Relaxed structures: P21/m In6S7(101) on P63/mmc InSe(0001)

1 cell of In6S7(101) on 6 of InSe(0001), with [010] along [11-20]; the film is strained by +3.6% and −0.8% in the plane and −1.2% along its normal. The learned potential PET-MAD placed the film on the substrate, for up to three pairs of terminations. DFT then relaxed up to 6 Å on each side of the interface, with the rest of the substrate held and the rest of the film rigid, and the same atoms of each slab alone.

The interface (84 In, 56 S and 36 Se atoms), relaxed in r2SCAN+rVV10:
176
Lattice="4.0256 0 0 0 20.9178 0 0 0 67.2" pbc="T T F"
Se 0.006 2.33 7.041
Se 2.019 5.816 7.041
Se 0.006 9.303 7.041
Se 2.019 12.789 7.041
Se 0.006 16.275 7.041
Se 2.019 19.762 7.041
In 2.019 1.17 8.31
In 0.006 4.656 8.31
In 2.019 8.142 8.31
In 0.006 11.629 8.31
In 2.019 15.115 8.31
In 0.006 18.601 8.31
In 2.013 1.162 11.108
In 0 4.648 11.108
In 2.013 8.135 11.108
In 0 11.621 11.108
In 2.013 15.107 11.108
In 0 18.594 11.108
Se 0 2.324 12.375
Se 2.013 5.811 12.375
Se 0 9.297 12.375
Se 2.013 12.783 12.375
Se 0 16.269 12.375
Se 2.013 19.756 12.375
Se 2.013 1.162 15.504
Se 0 4.648 15.504
Se 2.013 8.135 15.504
Se 0 11.621 15.504
Se 2.013 15.107 15.504
Se 0 18.594 15.504
In 0 2.324 16.772
In 2.013 5.811 16.772
In 0 9.297 16.772
In 2.013 12.783 16.772
In 0 16.269 16.772
In 2.013 19.756 16.772
In 0 2.324 19.563
In 2.013 5.811 19.563
In 0 9.297 19.563
In 2.013 12.783 19.563
In 0 16.269 19.563
In 2.013 19.756 19.563
Se 2.013 1.162 20.831
Se 0 4.648 20.831
Se 2.013 8.135 20.831
Se 0 11.621 20.831
Se 2.013 15.107 20.831
Se 0 18.594 20.831
Se 0 2.324 23.96
Se 2.013 5.811 23.96
Se 0 9.297 23.96
Se 2.013 12.783 23.96
Se 0 16.269 23.96
Se 2.013 19.756 23.96
In 2.01 1.157 25.206
In 0.007 4.64 25.21
In 2.015 8.144 25.204
In 0 11.63 25.247
In 2.012 15.114 25.237
In 4.021 18.589 25.228
In 1.968 1.139 27.967
In 0.085 4.578 27.993
In 2.083 8.227 27.976
In 1.997 15.112 28.035
In 3.962 18.582 28.006
In 0.013 11.665 28.06
Se 2.117 5.857 29.169
Se 1.942 19.756 29.226
Se 3.979 2.276 29.258
Se 0.068 9.306 29.306
Se 2.021 12.803 29.336
Se 4.007 16.274 29.305
S 0.812 4.295 31.922
S 3.724 19.179 32.096
In 2.82 5.79 32.257
S 2.939 10.818 32.69
In 2.943 8.404 33.139
In 1.704 20.165 33.087
In 1.062 16.486 33.493
S 2.699 1.528 33.716
S 0.959 13.686 34.174
In 0.866 3.304 34.291
In 0.936 11.13 34.387
S 0.929 8.477 34.727
S 2.866 4.899 34.888
S 1.159 19.794 35.535
S 3.027 16.585 35.72
In 2.986 13.95 35.892
In 3.173 0.382 36.08
S 2.972 11.356 36.263
S 0.703 2.402 36.696
In 2.987 8.108 37.064
In 3 4.239 37.364
In 0.989 16.72 37.454
S 0.986 14.212 37.668
S 0.987 5.937 37.868
S 3.001 20.717 38.588
In 0.988 19.151 38.77
In 3.003 11.307 38.867
S 0.989 9.74 39.051
S 2.998 3.603 39.775
S 3 16.242 39.965
In 2.994 13.737 40.189
In 0.986 5.304 40.28
In 0.981 1.559 40.671
S 3.002 7.092 40.966
S 0.987 19.054 41.367
In 0.984 8.999 41.517
In 0.988 16.457 41.706
S 0.984 13.879 41.847
S 2.996 10.52 42.174
S 0.987 4.472 42.668
S 3.001 1.116 42.994
In 3 19.457 43.134
In 3 5.994 43.325
S 3 16.858 43.471
S 0.984 7.903 43.878
In 2.992 13.431 44.166
In 3 9.688 44.566
In 0.989 1.25 44.657
S 0.986 19.66 44.871
S 0.987 11.386 45.071
S 3.001 5.248 45.791
In 0.988 3.682 45.973
In 3.003 16.756 46.07
S 0.989 15.188 46.254
S 2.998 9.052 46.978
S 3 0.773 47.168
In 2.994 19.186 47.392
In 0.986 10.752 47.483
In 0.981 7.007 47.873
S 3.002 12.541 48.169
S 0.987 3.585 48.57
In 0.984 14.447 48.72
In 0.988 0.988 48.908
S 0.984 19.328 49.05
S 2.996 15.969 49.377
S 0.987 9.921 49.871
S 3.001 6.565 50.197
In 3 3.988 50.337
In 3 11.442 50.528
S 3 1.388 50.674
S 0.984 13.352 51.081
In 2.992 18.879 51.369
In 3 15.137 51.769
In 0.989 6.699 51.86
S 0.986 4.191 52.074
S 0.987 16.835 52.274
S 3.001 10.697 52.994
In 0.988 9.131 53.176
In 3.003 1.287 53.273
S 0.989 20.637 53.456
S 2.998 14.501 54.181
S 3 6.222 54.37
In 2.994 3.717 54.594
In 0.986 16.201 54.686
In 1.016 12.338 54.929
S 3.27 18.018 55.371
S 1.004 9.068 55.754
In 0.831 20.03 55.992
In 0.994 6.476 56.137
S 0.968 3.833 56.274
S 2.847 0.603 56.583
S 3.038 11.946 57.246
S 1.11 15.517 57.167
In 3.027 9.287 57.62
S 3.015 6.732 57.835
In 3.125 17.116 57.814
S 1.275 18.848 58.36
In 2.917 3.868 58.612
In 1.025 12.004 58.829
In 2.386 0.164 59.058
S 1.013 9.606 59.295
In 1.106 14.617 59.663
S 0.372 1.13 60.083
S 3.122 16.037 60.208

The strained slab of P21/m In6S7(101) alone (48 In and 56 S atoms), relaxed in r2SCAN+rVV10:
104
Lattice="4.0256 0 0 0 20.9178 0 0 0 43.2" pbc="T T F"
S 0.839 4.361 7.384
S 3.654 19.321 7.5
In 2.852 5.795 7.918
S 2.943 10.82 8.306
In 1.639 20.221 8.56
In 2.938 8.415 8.768
In 0.912 16.572 9.101
S 2.685 1.561 9.279
In 0.841 3.306 9.79
S 0.946 13.704 9.77
In 0.932 11.146 9.982
S 2.856 4.905 10.429
S 0.926 8.482 10.355
S 1.137 19.815 11.036
S 2.997 16.605 11.319
In 2.967 13.959 11.47
In 3.153 0.384 11.635
S 2.959 11.365 11.854
S 0.67 2.434 12.236
In 2.982 8.13 12.671
In 2.978 4.25 12.938
In 0.967 16.73 13.029
S 0.965 14.222 13.243
S 0.966 5.948 13.443
S 2.979 20.728 14.163
In 0.966 19.162 14.345
In 2.981 11.318 14.442
S 0.967 9.75 14.626
S 2.977 3.614 15.35
S 2.979 16.252 15.54
In 2.972 13.747 15.764
In 0.964 5.314 15.855
In 0.96 1.569 16.245
S 2.98 7.103 16.541
S 0.965 19.065 16.942
In 0.963 9.009 17.092
In 0.966 16.468 17.28
S 0.962 13.889 17.422
S 2.975 10.531 17.749
S 0.966 4.482 18.243
S 2.98 1.127 18.569
In 2.978 19.467 18.709
In 2.978 6.004 18.9
S 2.978 16.868 19.046
S 0.962 7.913 19.453
In 2.97 13.441 19.741
In 2.978 9.698 20.141
In 0.967 1.261 20.232
S 0.965 19.671 20.446
S 0.966 11.396 20.646
S 2.979 5.259 21.366
In 0.966 3.692 21.548
In 2.981 16.766 21.645
S 0.967 15.199 21.828
S 2.977 9.062 22.553
S 2.979 0.783 22.742
In 2.972 19.196 22.966
In 0.964 10.763 23.058
In 0.96 7.018 23.448
S 2.98 12.551 23.743
S 0.965 3.596 24.145
In 0.963 14.458 24.295
In 0.966 0.999 24.483
S 0.962 19.338 24.625
S 2.975 15.979 24.952
S 0.966 9.931 25.446
S 2.98 6.575 25.771
In 2.978 3.998 25.912
In 2.978 11.453 26.103
S 2.978 1.399 26.249
S 0.962 13.362 26.656
In 2.97 18.89 26.943
In 2.978 15.147 27.344
In 0.967 6.71 27.435
S 0.965 4.202 27.649
S 0.966 16.845 27.849
S 2.979 10.707 28.569
In 2.981 1.297 28.848
In 0.966 9.141 28.751
S 0.967 20.647 29.031
S 2.977 14.511 29.756
S 2.979 6.232 29.945
In 2.972 3.727 30.169
In 0.964 16.212 30.261
In 0.995 12.348 30.504
S 3.248 18.029 30.945
S 0.982 9.079 31.329
In 0.81 20.04 31.566
In 0.973 6.486 31.712
S 0.946 3.844 31.849
S 2.825 0.614 32.157
S 1.088 15.527 32.742
S 3.016 11.957 32.821
In 3.005 9.298 33.195
S 2.993 6.743 33.41
In 3.103 17.127 33.389
S 1.253 18.858 33.935
In 2.896 3.878 34.187
In 1.003 12.015 34.404
In 2.364 0.174 34.633
S 0.992 9.616 34.87
In 1.085 14.627 35.238
S 0.35 1.14 35.658
S 3.1 16.048 35.783
